Relaxed structures from a DFT study of interstitial Cu at the intrinsic stacking fault on (111) in InAs (F-43m)

They can include metastable forms, forms that only their symmetry keeps from distorting, and reference structures, such as a clean host or a free molecule. Many lattices were held, and may come from another functional. Learned potentials proposed many of the starting structures, and made any amorphous part.

A periodic cell with the fault and a point defect at one site (96 As, 1 Cu and 96 In atoms, charge +1), relaxed in r2SCAN:
193
Lattice="13.0058 -7.5089 0 0 15.0178 0 0 0 28.3332" pbc="T T T"
In 4.334 7.513 -0.002
As 6.502 -3.754 2.649
As 10.838 -3.755 2.647
As 0.001 0 2.648
As 4.335 0.001 2.647
As 8.668 0 2.648
As 13.004 -0.001 2.645
As 2.166 3.757 2.645
As 6.503 3.757 2.646
As 10.837 3.754 2.647
As 8.671 7.508 2.644
As 2.167 11.264 2.649
As 4.334 7.513 2.651
In 8.67 -5.007 3.524
In 2.168 -1.251 3.527
In 6.501 -1.251 3.527
In 10.836 -1.251 3.524
In 0 2.504 3.524
In 4.335 2.505 3.522
In 8.669 2.504 3.524
In 2.166 6.26 3.525
In 6.503 6.26 3.525
In 10.839 6.258 3.524
In -0.001 10.011 3.523
In 4.335 10.015 3.532
As 13.002 -5.002 6.181
As 2.167 -1.251 6.185
As 6.502 -1.251 6.185
As 10.835 -1.25 6.18
As 4.335 2.505 6.181
As 8.673 2.507 6.181
As 2.166 6.261 6.181
As 6.503 6.261 6.181
As 10.84 6.259 6.18
As 0 10.011 6.18
As 4.334 10.016 6.191
As 8.668 10.011 6.18
In 10.836 -6.256 7.057
In 4.335 -2.498 7.067
In 8.67 -2.505 7.057
In 13.004 -2.498 7.055
In 2.164 1.255 7.05
In 6.506 1.255 7.051
In 10.839 1.252 7.057
In 4.335 5.01 7.052
In 8.672 5.011 7.055
In 2.167 8.763 7.064
In 6.502 8.763 7.064
In 0 12.513 7.057
As 10.835 -6.254 9.714
As 4.335 -2.497 9.733
As 8.67 -2.51 9.715
As 12.998 -2.492 9.711
As 2.147 1.27 9.714
As 6.523 1.27 9.714
As 10.84 1.255 9.714
As 4.335 5.015 9.709
As 8.677 5.017 9.711
As 2.169 8.766 9.721
As 6.5 8.766 9.722
As 0 12.508 9.715
In 4.335 0.032 10.519
In 6.505 -3.753 10.612
In 10.841 -3.754 10.601
In 8.681 -0.009 10.587
In 2.163 3.778 10.586
In 6.507 3.778 10.587
In 10.835 3.755 10.601
In 0.001 7.516 10.604
In 4.335 7.514 10.606
In 8.669 7.516 10.604
In 12.995 7.5 10.587
In 2.165 11.265 10.612
As 4.333 -0.021 13.242
As 10.84 -3.76 13.265
As 8.717 -0.043 13.257
As 10.833 3.749 13.266
As 2.153 3.784 13.252
As 6.514 3.784 13.252
As 0.002 7.51 13.269
As 4.333 7.495 13.271
As 8.665 7.511 13.269
As 12.955 7.466 13.257
As 2.175 11.249 13.277
As 6.492 11.249 13.277
In 2.059 1.28 14.062
In 6.606 1.279 14.062
In 8.663 -2.542 14.167
In 12.989 -2.493 14.168
In 10.853 1.255 14.167
In 4.334 4.997 14.166
In 8.684 5.016 14.168
In 2.171 8.745 14.167
In 6.495 8.745 14.167
In 10.819 8.765 14.166
In 0.003 12.476 14.167
In 4.333 12.496 14.18
Cu 4.331 0.862 15.514
As 8.667 -2.541 16.824
As 2.224 1.247 16.816
As 6.443 1.246 16.815
As 10.82 1.237 16.825
As 0.003 4.987 16.827
As 4.334 5.014 16.822
As 8.665 4.987 16.827
As 2.156 8.736 16.828
As 6.512 8.736 16.827
As 10.854 8.746 16.825
As 0.001 12.476 16.824
As 4.334 12.467 16.855
In 10.848 -3.771 17.723
In 8.657 -0.042 17.683
In 12.992 -0.019 17.718
In 10.827 3.738 17.723
In 2.185 3.762 17.718
In 6.484 3.761 17.717
In 4.334 7.512 17.722
In 8.682 7.49 17.718
In 2.156 11.223 17.733
In 6.512 11.223 17.733
In 0.011 14.975 17.683
In 4.334 -0.136 17.945
As 0.009 0.003 20.34
As 8.657 0.003 20.34
As 10.835 -3.759 20.37
As 12.999 -0.005 20.368
As 2.16 3.757 20.367
As 6.507 3.756 20.366
As 10.838 3.75 20.37
As 4.333 7.505 20.371
As 8.674 7.504 20.367
As 2.164 11.249 20.38
As 6.503 11.249 20.38
As 4.333 -0.002 20.525
In 10.827 -1.251 21.244
In 10.846 6.258 21.244
In 13.003 -5.009 21.254
In 6.541 -1.28 21.289
In 8.67 2.5 21.254
In 12.999 2.493 21.263
In 4.334 2.552 21.281
In 2.163 6.26 21.257
In 6.505 6.26 21.257
In 4.334 10.002 21.269
In 8.675 10.002 21.262
In 2.127 13.738 21.289
As 13.003 -5.009 23.903
As 6.509 -1.257 23.931
As 10.831 -1.252 23.897
As 4.334 2.509 23.925
As 8.67 2.5 23.903
As 13.002 2.5 23.912
As 2.166 6.257 23.907
As 6.501 6.257 23.907
As 10.842 6.256 23.897
As 4.334 10.007 23.916
As 8.671 10.009 23.912
As 2.158 13.761 23.931
In 8.678 -2.51 24.805
In 13.001 -2.502 24.783
In 10.835 1.247 24.792
In 2.163 1.254 24.796
In 6.505 1.254 24.796
In 4.334 5.014 24.802
In 8.673 5.007 24.783
In 12.996 4.999 24.805
In 2.164 8.758 24.796
In 6.504 8.758 24.796
In 10.839 8.756 24.792
In 4.334 12.509 24.798
As 13.003 -2.503 27.436
As 10.835 1.249 27.444
As 2.166 1.253 27.447
As 6.502 1.253 27.447
As 8.67 5.005 27.436
As 2.165 8.76 27.447
As 6.502 8.76 27.447
As 10.839 8.758 27.444
As 4.334 12.514 27.449
As 8.672 -2.506 27.454
As 4.334 5.01 27.452
As 13.002 5.003 27.454
In 10.841 -3.757 28.327
In -0.001 -0.001 28.328
In 4.334 0.001 28.326
In 8.669 0 28.328
In 13.003 -0.002 28.324
In 2.164 3.757 28.324
In 6.503 3.757 28.325
In 10.833 3.752 28.327
In 8.671 7.507 28.324
In 2.167 11.262 28.329
In 6.502 11.262 28.329

A periodic cell with the fault and a point defect at one site (96 As, 1 Cu and 96 In atoms, charge +1), relaxed in r2SCAN:
193
Lattice="13.0058 -7.5089 0 0 15.0178 0 0 0 28.3332" pbc="T T T"
As 6.506 -3.756 2.645
As 10.84 -3.753 2.647
As 0 0 2.645
As 4.336 0 2.645
As 8.671 0.001 2.641
As 2.167 3.755 2.645
As 6.508 3.758 2.641
As 10.842 3.756 2.642
As 0 7.513 2.644
As 4.336 7.509 2.641
As 8.674 7.512 2.642
As 2.17 11.264 2.647
In 8.674 -5.006 3.525
In 2.168 -1.251 3.523
In 6.505 -1.252 3.517
In 10.839 -1.248 3.519
In 0.001 2.502 3.523
In 4.341 2.506 3.508
In 8.676 2.504 3.516
In 2.168 6.26 3.517
In 6.506 6.262 3.516
In 10.838 6.258 3.52
In 0.002 10.015 3.525
In 4.338 10.011 3.519
As 8.68 -5.006 6.184
As 6.51 -1.255 6.177
As 10.837 -1.245 6.177
As -0.001 2.505 6.189
As 4.373 2.524 6.171
As 8.686 2.508 6.173
As 2.168 6.264 6.176
As 6.516 6.268 6.173
As 10.838 6.256 6.179
As 0.006 10.02 6.183
As 4.34 10.007 6.178
As 2.17 13.763 6.189
In 4.344 -2.508 7.046
In 6.53 1.247 7.045
In 2.202 1.271 6.977
In 0 5.015 7.045
In 4.345 5.031 7.044
In 8.677 -2.505 7.06
In 10.847 1.255 7.063
In 8.672 5.006 7.063
In 12.999 5.011 7.068
In 2.17 8.766 7.06
In 6.511 8.766 7.063
In 10.84 8.751 7.069
As 8.667 -2.503 9.717
As 12.947 -2.48 9.707
As 2.159 1.246 9.692
As 6.536 1.256 9.702
As 10.839 1.257 9.719
As 4.357 5.032 9.702
As 8.662 5 9.72
As 12.993 5.009 9.726
As 10.835 8.747 9.726
As 2.167 8.756 9.717
As 6.509 8.758 9.719
As 4.326 12.452 9.708
In 4.416 -0.077 10.516
In 2.142 3.863 10.516
In 10.81 -3.777 10.618
In 8.688 -0.007 10.617
In 13.003 0.019 10.618
In 6.499 3.751 10.616
In 10.827 3.754 10.617
In 4.339 7.527 10.617
In 8.665 7.498 10.617
In 12.997 7.503 10.626
In 2.135 11.249 10.618
In 6.518 11.25 10.618
Cu 2.913 1.683 11.971
As 10.805 -3.78 13.275
As 4.3 0.047 13.268
As 8.648 -0.008 13.277
As 13 -0.022 13.276
As 2.191 3.701 13.268
As 10.818 3.731 13.277
As 6.506 3.755 13.274
As 4.317 7.493 13.276
As 8.64 7.502 13.277
As 12.966 7.486 13.3
As 2.13 11.247 13.275
As 6.481 11.268 13.276
In 12.973 -2.535 14.138
In 4.291 12.503 14.138
In 8.65 -2.504 14.177
In 10.823 1.228 14.173
In 6.497 1.267 14.176
In 4.346 4.993 14.177
In 8.668 5.004 14.178
In 12.97 4.979 14.185
In 2.157 8.743 14.177
In 10.797 8.742 14.185
In 6.476 8.758 14.173
In 2.048 1.182 14.404
As 4.329 -2.5 16.803
As 8.669 -2.505 16.832
As 10.835 1.247 16.83
As 6.505 1.252 16.833
As -0.001 4.999 16.803
As 4.337 5.007 16.833
As 8.666 5.003 16.834
As 12.998 4.997 16.839
As 2.165 8.76 16.832
As 6.497 8.759 16.83
As 10.827 8.758 16.839
As 2.161 1.247 16.99
In 10.839 -3.755 17.716
In 4.373 -0.026 17.746
In 8.672 -0.004 17.72
In 13.003 -0.005 17.707
In 10.829 3.747 17.723
In 2.165 3.8 17.746
In 6.502 3.754 17.726
In 4.332 7.512 17.72
In 8.66 7.505 17.723
In 2.168 11.264 17.716
In 6.497 11.264 17.707
In 12.959 7.482 17.762
As 10.834 -3.753 20.365
As 4.337 -0.007 20.39
As 8.666 -0.002 20.37
As 13.002 -0.005 20.359
As 2.162 3.76 20.389
As 6.5 3.754 20.374
As 10.832 3.751 20.373
As 4.33 7.508 20.37
As 8.663 7.507 20.373
As 12.992 7.502 20.402
As 2.166 11.261 20.365
As 6.496 11.264 20.36
In 13.003 2.499 21.246
In 8.664 10.013 21.246
In 12.996 -5.003 21.26
In 6.507 -1.259 21.264
In 10.836 -1.251 21.253
In 4.335 2.503 21.258
In 8.666 2.499 21.257
In 10.822 6.249 21.269
In 2.163 6.266 21.264
In 6.497 6.257 21.257
In 4.334 10.011 21.253
In 2.164 13.758 21.26
As 8.667 -5.005 23.9
As 13.002 -5.004 23.911
As 6.503 -1.254 23.914
As 10.836 -1.251 23.904
As 4.332 2.503 23.909
As 8.666 2.502 23.908
As 13.004 2.502 23.899
As 2.164 6.261 23.913
As 6.499 6.258 23.908
As 10.832 6.255 23.917
As 4.333 10.012 23.905
As 2.165 13.765 23.911
In 10.833 -6.256 24.787
In 8.672 -2.505 24.79
In 13.002 -2.501 24.791
In 2.164 1.251 24.789
In 6.5 1.251 24.789
In 10.837 1.252 24.785
In 4.332 5.006 24.789
In 8.664 5.004 24.792
In 13.003 5.003 24.787
In 2.165 8.765 24.79
In 6.501 8.762 24.786
In 4.334 12.513 24.791
As 10.837 -6.256 27.442
As 4.335 -2.504 27.445
As 8.672 -2.504 27.444
As 13.004 -2.501 27.445
As 2.166 1.251 27.443
As 6.501 1.251 27.443
As 10.837 1.252 27.44
As 4.333 5.006 27.443
As 8.669 5.006 27.445
As 2.166 8.763 27.444
As 6.502 8.761 27.44
As 0 12.515 27.442
In 13.005 -7.509 28.32
In 6.504 -3.755 28.322
In 10.839 -3.755 28.324
In 4.334 -0.001 28.321
In 8.67 0 28.318
In 13.004 0.003 28.321
In 2.166 3.755 28.321
In 6.502 3.755 28.319
In 10.838 3.755 28.319
In 4.334 7.51 28.318
In 8.67 7.511 28.319
In 2.167 11.266 28.324

A periodic cell with the fault and a point defect at one site (96 As, 1 Cu and 96 In atoms, charge +1), relaxed in r2SCAN:
193
Lattice="13.0058 -7.5089 0 0 15.0178 0 0 0 28.3332" pbc="T T T"
In 6.496 -3.752 0.005
In 10.823 -3.751 0.003
In 4.307 -0.026 0.015
In 8.721 0 -0.001
In 13.003 -0.004 0.004
In 2.129 3.746 0.015
In 10.852 3.763 0.009
In 8.683 7.519 0.009
In 12.994 7.504 0.006
In 4.359 7.556 -0.002
In 2.162 11.251 0.004
In 6.571 3.796 0.083
As 8.656 0.004 2.645
As 4.331 7.496 2.645
As 10.83 -3.754 2.652
As 4.326 -0.007 2.66
As 12.997 0.001 2.652
As 6.492 3.749 2.703
As 2.155 3.753 2.66
As 10.837 3.755 2.657
As 8.67 7.509 2.657
As 13.001 7.507 2.655
As 2.162 11.258 2.652
As 6.498 11.258 2.652
In 12.993 -5.009 3.544
In 6.496 -1.259 3.54
In 10.83 -1.252 3.535
In 4.31 2.49 3.55
In 13.003 2.501 3.545
In 2.156 6.257 3.54
In 10.837 6.257 3.547
In 4.33 10.006 3.535
In 8.667 10.012 3.545
In 2.157 13.759 3.544
In 8.68 2.5 3.551
In 6.504 6.269 3.551
As 13.002 -5.006 6.193
As 6.501 -1.253 6.19
As 10.833 -1.25 6.187
As 4.33 2.501 6.197
As 8.669 2.501 6.199
As 13.003 2.502 6.194
As 2.165 6.258 6.189
As 6.5 6.258 6.198
As 10.836 6.257 6.196
As 4.333 10.008 6.187
As 8.668 10.011 6.194
As 2.164 13.764 6.193
In 8.669 -2.504 7.077
In 13.001 -2.502 7.072
In 2.162 1.249 7.078
In 6.5 1.248 7.077
In 10.838 1.25 7.079
In 4.331 5.006 7.077
In 8.669 5.006 7.078
In 13.004 5.005 7.079
In 2.166 8.76 7.077
In 6.5 8.762 7.079
In 10.835 8.76 7.079
In 4.333 12.512 7.072
As 10.837 -6.258 9.728
As 8.669 -2.503 9.728
As 13.004 -2.503 9.724
As 10.837 1.25 9.729
As 2.165 1.25 9.728
As 6.501 1.25 9.727
As 4.333 5.005 9.727
As 8.668 5.005 9.728
As 2.167 8.759 9.728
As 6.501 8.76 9.729
As -0.001 12.514 9.728
As 4.335 12.513 9.724
In 6.502 -3.754 10.614
In 10.838 -3.754 10.613
In 4.334 -0.002 10.612
In 8.669 -0.001 10.614
In 2.165 3.754 10.612
In 6.501 3.753 10.613
In 10.837 3.754 10.613
In 0 7.508 10.614
In 4.334 7.508 10.614
In 8.669 7.508 10.613
In 13.004 7.508 10.614
In 2.168 11.263 10.613
As 6.501 -3.754 13.276
As 10.839 -3.754 13.274
As 0 0 13.275
As 4.333 0 13.274
As 8.668 0 13.275
As 2.166 3.754 13.274
As 6.501 3.754 13.275
As 10.837 3.754 13.274
As -0.001 7.508 13.276
As 4.334 7.508 13.275
As 8.67 7.509 13.274
As 2.168 11.264 13.274
In 10.837 -6.257 14.155
In 4.334 -2.501 14.161
In 8.67 -2.504 14.156
In 2.166 1.252 14.159
In 6.5 1.251 14.159
In 10.836 1.251 14.155
In 0 5.005 14.161
In 4.333 5.005 14.159
In 8.669 5.006 14.156
In 2.166 8.761 14.156
In 6.501 8.76 14.155
In -0.001 12.514 14.155
As 10.84 -6.256 16.818
As 4.337 -2.498 16.825
As 8.672 -2.503 16.819
As 2.168 1.253 16.825
As 6.502 1.252 16.824
As 10.838 1.253 16.818
As 0.004 5.006 16.826
As 4.335 5.007 16.824
As 8.673 5.008 16.82
As 2.168 8.763 16.82
As 6.504 8.761 16.818
As 0.002 12.517 16.818
In 6.505 -3.755 17.693
In 10.84 -3.754 17.696
In -0.001 0 17.698
In 4.335 0.005 17.705
In 8.673 0 17.694
In 2.171 3.753 17.705
In 6.505 3.757 17.691
In 10.842 3.756 17.693
In 0 7.512 17.694
In 4.336 7.513 17.694
In 8.673 7.512 17.693
In 2.169 11.266 17.696
As 6.506 -3.758 20.35
As 10.844 -3.752 20.353
As 4.335 0.003 20.371
As 8.675 -0.002 20.353
As 13.003 0.007 20.351
As 2.169 3.755 20.371
As 6.529 3.772 20.356
As 10.848 3.76 20.35
As 4.335 7.516 20.353
As 8.679 7.518 20.351
As 13.003 7.509 20.356
As 2.171 11.27 20.353
In 8.677 -5 21.234
In 13.003 -5.011 21.239
In 6.509 -1.256 21.221
In 10.843 -1.252 21.233
In 4.363 2.521 21.192
In 8.691 2.5 21.223
In 2.166 6.268 21.221
In 6.509 6.279 21.224
In 10.837 6.258 21.24
In 0.007 10.017 21.233
In 4.336 10.019 21.233
In 2.16 13.768 21.239
As 8.677 -5.005 23.891
As 12.993 -5.01 23.896
As 6.492 -1.303 23.882
As 10.835 -1.252 23.892
As 4.325 2.498 23.917
As 8.694 2.508 23.883
As 2.117 6.276 23.882
As 6.518 6.277 23.883
As 10.828 6.253 23.899
As 0.003 10.018 23.891
As 4.332 10.011 23.892
As 2.157 13.76 23.896
In 6.575 1.182 24.714
In 4.31 5.105 24.714
In 8.68 -2.51 24.782
In 12.983 -2.518 24.792
In 2.134 1.233 24.787
In 10.855 1.247 24.772
In 8.663 5.003 24.787
In 12.994 5.005 24.786
In 2.165 8.774 24.782
In 6.506 8.779 24.773
In 10.831 8.752 24.786
In 4.31 12.505 24.793
Cu 5.025 2.904 26.272
As 10.839 -6.25 27.44
As 8.655 -2.495 27.436
As 12.988 -2.501 27.443
As 2.159 1.248 27.444
As 6.475 1.25 27.439
As 10.853 1.27 27.427
As 4.319 4.985 27.439
As 8.692 5.02 27.441
As 2.165 8.746 27.436
As 6.525 8.766 27.428
As 0.005 12.514 27.44
As 4.326 12.502 27.443

A periodic cell with the fault and a point defect at one site (96 As, 1 Cu and 96 In atoms, charge +1), relaxed in r2SCAN:
193
Lattice="13.0058 -7.5089 0 0 15.0178 0 0 0 28.3332" pbc="T T T"
In 10.827 -3.747 0.003
In 4.334 -0.059 0.036
In 8.69 -0.012 0.007
In 12.993 0.005 0.003
In 2.117 3.783 0.036
In 6.553 3.783 0.035
In 10.848 3.761 0.003
In 4.334 7.532 0.007
In 8.682 7.514 0.003
In 12.983 7.496 0.007
In 2.168 11.249 0.003
In 6.501 11.249 0.003
As 10.833 -3.752 2.651
As 0.008 0.005 2.653
As 4.334 -0.002 2.672
As 8.66 0.005 2.653
As 13 0.001 2.651
As 2.166 3.755 2.672
As 6.503 3.755 2.672
As 10.841 3.757 2.652
As 4.334 7.497 2.653
As 8.674 7.51 2.652
As 2.167 11.258 2.651
As 6.501 11.257 2.651
In 8.67 -5.006 3.544
In 12.996 -5.003 3.546
In 6.504 -1.262 3.546
In 10.833 -1.25 3.539
In 4.335 2.502 3.548
In 8.679 2.506 3.546
In 2.159 6.263 3.546
In 6.51 6.263 3.547
In 10.841 6.259 3.539
In -0.001 10.011 3.544
In 4.334 10.007 3.539
In 2.165 13.756 3.546
As 13.003 -5.006 6.194
As 6.502 -1.254 6.195
As 10.834 -1.251 6.189
As 4.334 2.502 6.196
As 8.67 2.502 6.194
As 13.004 2.502 6.193
As 2.165 6.258 6.195
As 6.503 6.258 6.195
As 10.84 6.258 6.189
As 4.333 10.008 6.189
As 8.669 10.011 6.193
As 2.166 13.764 6.194
In 8.67 -2.505 7.079
In 13.002 -2.502 7.076
In 6.503 1.25 7.077
In 2.165 1.25 7.077
In 10.838 1.251 7.079
In 4.334 5.007 7.077
In 8.672 5.007 7.076
In 13.004 5.004 7.079
In 2.166 8.761 7.079
In 6.502 8.761 7.079
In 10.836 8.76 7.078
In 4.334 12.511 7.076
As 10.837 -6.258 9.728
As 4.335 -2.504 9.726
As 8.67 -2.503 9.729
As 2.167 1.251 9.727
As 6.503 1.251 9.727
As 10.838 1.251 9.729
As -0.001 5.006 9.727
As 4.335 5.006 9.727
As 8.67 5.006 9.726
As 2.167 8.761 9.728
As 6.502 8.76 9.728
As -0.001 12.514 9.729
In 6.502 -3.754 10.615
In 10.838 -3.755 10.615
In 0 0 10.615
In 4.335 -0.001 10.613
In 8.67 0 10.615
In 2.167 3.755 10.613
In 6.503 3.755 10.613
In 10.837 3.754 10.615
In 0 7.508 10.615
In 4.335 7.509 10.615
In 8.67 7.508 10.615
In 2.168 11.264 10.615
As 6.501 -3.754 13.276
As 10.839 -3.754 13.276
As 0 0 13.276
As 4.335 0 13.275
As 8.669 0 13.276
As 2.167 3.754 13.275
As 6.502 3.754 13.275
As 10.836 3.755 13.276
As 0 7.507 13.276
As 4.335 7.507 13.276
As 8.67 7.507 13.276
As 2.168 11.264 13.276
In 10.837 -6.258 14.157
In 4.334 -2.502 14.162
In 8.67 -2.504 14.157
In 2.168 1.251 14.16
In 6.501 1.251 14.16
In 10.837 1.251 14.157
In 0.001 5.004 14.162
In 4.334 5.004 14.16
In 8.668 5.004 14.162
In 2.167 8.76 14.157
In 6.502 8.76 14.157
In -0.001 12.514 14.157
As 10.838 -6.257 16.82
As 4.336 -2.5 16.826
As 8.671 -2.503 16.82
As 2.168 1.252 16.824
As 6.503 1.251 16.824
As 10.839 1.252 16.82
As 0.003 5.005 16.826
As 4.335 5.006 16.824
As 8.668 5.004 16.826
As 2.168 8.761 16.82
As 6.503 8.761 16.82
As 0 12.515 16.82
In 6.504 -3.754 17.697
In 10.838 -3.755 17.697
In -0.001 -0.001 17.696
In 4.336 0.003 17.703
In 8.672 0 17.696
In 2.171 3.753 17.704
In 6.5 3.753 17.704
In 10.839 3.754 17.697
In 0.001 7.51 17.697
In 4.336 7.511 17.696
In 8.671 7.51 17.696
In 2.168 11.263 17.697
As 10.836 -3.754 20.354
As 4.336 -0.004 20.368
As 8.674 -0.002 20.354
As 2.165 3.756 20.369
As 6.507 3.756 20.369
As 10.841 3.755 20.354
As -0.001 7.51 20.354
As 4.336 7.512 20.354
As 8.673 7.51 20.354
As 13.003 7.507 20.354
As 2.167 11.261 20.354
As 6.504 11.261 20.354
In 8.671 -5.006 21.235
In 12.999 -5.01 21.229
In 6.511 -1.256 21.229
In 10.841 -1.253 21.234
In 4.336 2.503 21.221
In 8.678 2.499 21.229
In 2.168 6.265 21.229
In 6.504 6.266 21.229
In 10.837 6.256 21.234
In 0 10.011 21.235
In 4.336 10.015 21.233
In 2.161 13.762 21.229
As 8.67 -5.007 23.894
As 12.988 -4.997 23.889
As 6.503 -1.271 23.889
As 10.836 -1.251 23.892
As 4.335 2.503 23.943
As 8.687 2.511 23.889
As 2.151 6.267 23.889
As 6.519 6.267 23.889
As 10.839 6.258 23.893
As -0.001 10.011 23.894
As 4.335 10.01 23.892
As 2.166 13.746 23.889
In 2.12 1.224 24.747
In 6.55 1.224 24.747
In 4.335 5.06 24.747
In 8.677 -2.508 24.778
In 13 -2.5 24.778
In 10.845 1.247 24.778
In 8.676 5.009 24.778
In 12.999 5.001 24.778
In 2.167 8.768 24.778
In 6.503 8.768 24.778
In 10.831 8.756 24.778
In 4.335 12.508 24.778
Cu 4.331 2.5 26.588
As 10.843 -6.245 27.434
As 8.655 -2.504 27.434
As 12.984 -2.492 27.431
As 2.194 1.267 27.43
As 6.472 1.268 27.429
As 10.83 1.263 27.434
As 4.335 4.971 27.43
As 8.691 5.017 27.431
As 2.159 8.748 27.434
As 6.509 8.748 27.434
As 0.013 12.513 27.434
As 4.334 12.49 27.431

A periodic cell with the fault and a point defect at one site (96 As, 1 Cu and 96 In atoms, charge +1), relaxed in r2SCAN:
193
Lattice="13.0058 -7.5089 0 0 15.0178 0 0 0 28.3332" pbc="T T T"
Cu 1.963 1.373 1.713
As 10.82 -3.745 2.638
As 0.016 0.003 2.642
As 4.289 0.026 2.629
As 8.659 0.007 2.642
As 12.989 -0.005 2.637
As 2.173 3.735 2.642
As 6.522 3.762 2.64
As 10.848 3.754 2.639
As 4.34 7.499 2.639
As 8.666 7.524 2.638
As 2.17 11.242 2.64
As 6.491 11.268 2.642
In 8.659 -4.995 3.543
In 6.495 -1.248 3.534
In 10.822 -1.247 3.543
In 8.68 2.505 3.541
In 10.795 6.242 3.55
In 2.158 6.301 3.549
In 6.508 6.259 3.542
In 0.002 10.005 3.542
In 4.338 10.002 3.541
In 12.954 -4.977 3.583
In 4.379 2.528 3.571
In 2.166 13.717 3.57
As 8.666 -5.004 6.191
As 10.833 -1.251 6.191
As 6.494 -1.248 6.184
As 0.002 2.5 6.217
As 4.339 2.501 6.21
As 8.674 2.504 6.19
As 2.167 6.245 6.193
As 6.508 6.258 6.19
As 10.847 6.261 6.194
As 0.001 10.005 6.19
As 4.335 10.006 6.19
As 2.169 13.761 6.209
In 8.664 -2.5 7.076
In 12.997 -2.497 7.085
In 2.173 1.247 7.088
In 6.513 1.25 7.084
In 10.838 1.251 7.082
In 4.344 5.009 7.084
In 8.674 5.006 7.079
In 2.169 8.756 7.078
In 6.503 8.759 7.082
In 10.828 8.763 7.085
In 0.001 12.503 7.084
In 4.341 12.505 7.083
As 8.667 -2.503 9.726
As 2.169 1.25 9.733
As 10.838 1.25 9.73
As 6.505 1.25 9.731
As -0.001 5.006 9.731
As 4.336 5.006 9.73
As 8.673 5.006 9.728
As 2.167 8.756 9.727
As 6.503 8.759 9.73
As 10.837 8.759 9.731
As -0.001 12.512 9.73
As 4.336 12.512 9.73
In 6.504 -3.756 10.62
In 10.835 -3.754 10.617
In 4.338 -0.003 10.619
In 8.672 -0.001 10.621
In 2.168 3.755 10.618
In 6.505 3.755 10.617
In 10.838 3.752 10.621
In 0 7.509 10.62
In 4.336 7.509 10.62
In 8.67 7.508 10.621
In 2.168 11.26 10.617
In -0.001 15.016 10.618
As 6.503 -3.756 13.279
As 10.837 -3.755 13.276
As -0.001 -0.001 13.277
As 4.335 -0.001 13.277
As 8.67 -0.001 13.279
As 2.167 3.754 13.277
As 6.502 3.754 13.276
As 10.837 3.754 13.279
As -0.001 7.509 13.278
As 4.334 7.509 13.279
As 8.67 7.508 13.279
As 2.167 11.262 13.276
In 10.838 -6.258 14.163
In 8.67 -2.504 14.165
In 13.004 -2.504 14.163
In 2.167 1.251 14.162
In 6.501 1.251 14.163
In 10.837 1.251 14.164
In 4.334 5.005 14.163
In 8.668 5.004 14.165
In 2.166 8.76 14.165
In 6.502 8.759 14.164
In -0.001 12.514 14.163
In 4.334 12.513 14.163
As 10.838 -6.256 16.824
As 4.335 -2.502 16.824
As 8.671 -2.503 16.825
As 2.168 1.252 16.824
As 6.502 1.252 16.824
As 10.837 1.252 16.824
As 0 5.007 16.824
As 4.334 5.006 16.824
As 8.668 5.006 16.826
As 2.167 8.763 16.826
As 6.502 8.761 16.824
As 0 12.516 16.824
In 6.503 -3.754 17.701
In 10.839 -3.754 17.704
In 0.001 0.001 17.702
In 4.335 0.001 17.703
In 8.67 0.001 17.701
In 2.167 3.755 17.703
In 6.5 3.754 17.706
In 10.838 3.756 17.701
In -0.001 7.51 17.701
In 4.335 7.51 17.701
In 8.671 7.51 17.701
In 2.167 11.266 17.705
As 6.502 -3.753 20.357
As 10.838 -3.754 20.361
As -0.001 0.001 20.36
As 4.335 0.001 20.36
As 8.669 0.002 20.357
As 13.004 0.002 20.356
As 2.167 3.756 20.36
As 6.499 3.755 20.363
As 10.837 3.756 20.357
As 4.334 7.511 20.357
As 8.669 7.51 20.357
As 2.166 11.268 20.363
In 8.669 -5.005 21.234
In 6.504 -1.251 21.234
In 2.167 -1.246 21.24
In 10.837 -1.249 21.234
In 0.001 2.504 21.237
In 4.332 2.502 21.241
In 8.67 2.504 21.234
In 13.004 2.504 21.234
In 2.167 6.26 21.233
In 6.502 6.26 21.234
In 10.836 6.258 21.233
In 4.335 10.013 21.234
As 8.667 -5.004 23.892
As 12.997 -5 23.902
As 6.506 -1.252 23.893
As 10.835 -1.248 23.892
As 4.338 2.505 23.907
As 8.671 2.505 23.892
As 13.004 2.502 23.892
As 2.168 6.263 23.892
As 6.504 6.261 23.892
As 10.835 6.257 23.892
As 4.335 10.012 23.892
As 2.168 13.764 23.907
In 2.161 1.256 24.749
In 4.343 -2.505 24.77
In 8.673 -2.503 24.773
In 6.51 1.248 24.77
In 10.837 1.254 24.773
In -0.001 5.018 24.767
In 4.336 5.015 24.766
In 8.668 5.006 24.772
In 12.999 5.003 24.767
In 2.167 8.765 24.771
In 6.502 8.762 24.773
In 10.829 8.757 24.767
As 8.672 -2.503 27.432
As 12.99 -2.492 27.428
As 6.521 1.257 27.429
As 10.838 1.252 27.431
As 4.36 5.016 27.427
As 8.672 5.006 27.431
As 2.168 8.759 27.43
As 6.503 8.761 27.431
As 10.82 8.769 27.427
As 0.003 12.488 27.426
As 4.34 12.496 27.429
As 2.17 1.25 27.475
In 6.512 -3.759 28.32
In 10.834 -3.752 28.319
In 4.378 -0.025 28.29
In 8.68 -0.005 28.32
In 2.173 3.818 28.282
In 6.513 3.752 28.321
In 10.832 3.75 28.317
In 0 7.519 28.315
In 4.336 7.517 28.316
In 8.662 7.504 28.316
In 12.953 7.472 28.282
In 2.175 11.256 28.321
